Relaxed structures: Pb(001) on VC(001) (rock salt structure)

The metal film is strained to fit the substrate, and the learned potential PET-MAD placed it. DFT then relaxed the substrate's upper half and the film's two nearest planes, with the rest of the film rigid.

The strained film alone (36 Pb atoms), relaxed in r2SCAN+rVV10:
36
Lattice="-5.8524 8.7786 0 -8.7786 -5.8524 0 0 0 27.6826" pbc="T T F"
Pb -8.457 -4.32 14.53
Pb -5.557 -2.346 14.547
Pb -10.417 -1.393 14.519
Pb -2.611 -0.41 14.543
Pb -7.503 0.581 14.525
Pb -12.384 1.522 14.521
Pb -4.566 2.503 14.529
Pb -9.464 3.49 14.536
Pb -6.526 5.434 14.534
Pb -7.975 -1.873 16.776
Pb -5.055 0.07 16.77
Pb -9.946 1.049 16.779
Pb -2.122 2.014 16.774
Pb -7.016 2.999 16.768
Pb -11.889 3.975 16.765
Pb -4.085 4.935 16.776
Pb -8.965 5.928 16.768
Pb -6.039 7.867 16.773
Pb -8.472 -4.316 19.391
Pb -5.546 -2.365 19.391
Pb -10.423 -1.39 19.391
Pb -2.62 -0.414 19.391
Pb -7.497 0.561 19.391
Pb -12.374 1.537 19.391
Pb -4.571 2.512 19.391
Pb -9.448 3.488 19.391
Pb -6.522 5.438 19.391
Pb -7.985 -1.877 21.867
Pb -5.059 0.074 21.867
Pb -9.936 1.049 21.867
Pb -2.132 2.024 21.867
Pb -7.009 3 21.867
Pb -11.886 3.975 21.867
Pb -4.083 4.951 21.867
Pb -8.96 5.926 21.867
Pb -6.034 7.877 21.867

The substrate's slab alone (52 C and 52 V atoms), relaxed in r2SCAN+rVV10:
104
Lattice="-5.8524 8.7786 0 -8.7786 -5.8524 0 0 0 27.6826" pbc="T T F"
C -7.316 -4.39 5.5
C -10.242 -1.464 5.5
C -7.316 -1.464 5.5
C -4.39 -1.464 5.5
C -13.169 1.463 5.5
C -10.242 1.463 5.5
C -7.316 1.463 5.5
C -4.39 1.463 5.5
C -1.464 1.463 5.5
C -10.242 4.389 5.5
C -7.316 4.389 5.5
C -4.39 4.389 5.5
C -7.316 7.315 5.5
V -8.779 -2.926 5.676
V -5.853 -2.926 5.676
V -11.705 0 5.676
V -8.779 0 5.676
V -5.853 0 5.676
V -2.927 0 5.676
V 0 0 5.676
V -11.705 2.926 5.676
V -8.779 2.926 5.676
V -5.853 2.926 5.676
V -2.927 2.926 5.676
V -8.779 5.852 5.676
V -5.853 5.852 5.676
V -7.316 -4.389 7.617
C -8.779 -2.926 7.616
C -5.852 -2.926 7.616
V -10.242 -1.463 7.617
V -7.316 -1.463 7.617
V -4.389 -1.463 7.617
C -11.705 0 7.616
C -8.779 0 7.616
C -5.852 0 7.616
C -2.926 0 7.616
C 0 0 7.616
V -13.168 1.463 7.617
V -10.242 1.463 7.617
V -7.316 1.463 7.617
V -4.389 1.463 7.617
V -1.463 1.463 7.617
C -11.705 2.926 7.616
C -8.779 2.926 7.616
C -5.852 2.926 7.616
C -2.926 2.926 7.616
V -10.242 4.389 7.617
V -7.316 4.389 7.617
V -4.389 4.389 7.617
C -8.779 5.853 7.616
C -5.852 5.853 7.616
V -7.316 7.316 7.617
V -8.778 -2.925 9.633
V -5.852 -2.925 9.633
V -11.704 0.001 9.633
V -8.778 0.001 9.633
V -5.852 0.001 9.633
V -2.926 0.001 9.633
V 0.001 0.001 9.633
V -11.704 2.927 9.633
V -8.778 2.927 9.633
V -5.852 2.927 9.633
V -2.926 2.927 9.633
V -8.778 5.853 9.633
V -5.852 5.853 9.633
C -7.315 -4.389 9.718
C -10.241 -1.462 9.718
C -7.315 -1.462 9.718
C -4.389 -1.462 9.718
C -13.167 1.464 9.718
C -10.241 1.464 9.718
C -7.315 1.464 9.718
C -4.389 1.464 9.718
C -1.462 1.464 9.718
C -10.241 4.39 9.718
C -7.315 4.39 9.718
C -4.389 4.39 9.718
C -7.315 7.316 9.718
V -7.315 -4.388 11.631
V -10.241 -1.462 11.631
V -7.315 -1.462 11.631
V -4.389 -1.462 11.631
V -13.167 1.464 11.631
V -10.241 1.464 11.631
V -7.315 1.464 11.631
V -4.389 1.464 11.631
V -1.462 1.464 11.631
V -10.241 4.39 11.631
V -7.315 4.39 11.631
V -4.389 4.39 11.631
V -7.315 7.316 11.631
C -8.778 -2.925 11.798
C -5.852 -2.925 11.798
C -11.704 0.001 11.798
C -8.778 0.001 11.798
C -5.852 0.001 11.798
C -2.926 0.001 11.798
C 0.001 0.001 11.798
C -11.704 2.927 11.798
C -8.778 2.927 11.798
C -5.852 2.927 11.798
C -2.926 2.927 11.798
C -8.778 5.853 11.798
C -5.852 5.853 11.798

The strained film alone (36 Pb atoms), relaxed in r2SCAN+rVV10:
36
Lattice="-5.8524 8.7786 0 -8.7786 -5.8524 0 0 0 27.6826" pbc="T T F"
Pb -8.491 -4.313 14.058
Pb -5.565 -2.362 14.058
Pb -10.442 -1.386 14.058
Pb -2.639 -0.411 14.058
Pb -7.516 0.564 14.058
Pb -12.393 1.54 14.058
Pb -4.59 2.515 14.058
Pb -9.467 3.491 14.058
Pb -6.541 5.442 14.058
Pb -8.003 -1.874 16.346
Pb -5.077 0.077 16.346
Pb -9.954 1.052 16.346
Pb -2.151 2.028 16.346
Pb -7.028 3.003 16.346
Pb -11.905 3.979 16.346
Pb -4.102 4.954 16.346
Pb -8.979 5.93 16.346
Pb -6.053 7.88 16.346
Pb -8.491 -4.309 18.998
Pb -5.565 -2.358 18.998
Pb -10.442 -1.382 18.998
Pb -2.639 -0.407 18.998
Pb -7.516 0.568 18.998
Pb -12.393 1.544 18.998
Pb -4.59 2.519 18.998
Pb -9.467 3.495 18.998
Pb -6.54 5.445 18.998
Pb -8.003 -1.87 21.475
Pb -5.077 0.081 21.475
Pb -9.954 1.056 21.475
Pb -2.151 2.031 21.475
Pb -7.028 3.007 21.475
Pb -11.905 3.982 21.475
Pb -4.102 4.958 21.475
Pb -8.979 5.933 21.475
Pb -6.053 7.884 21.475
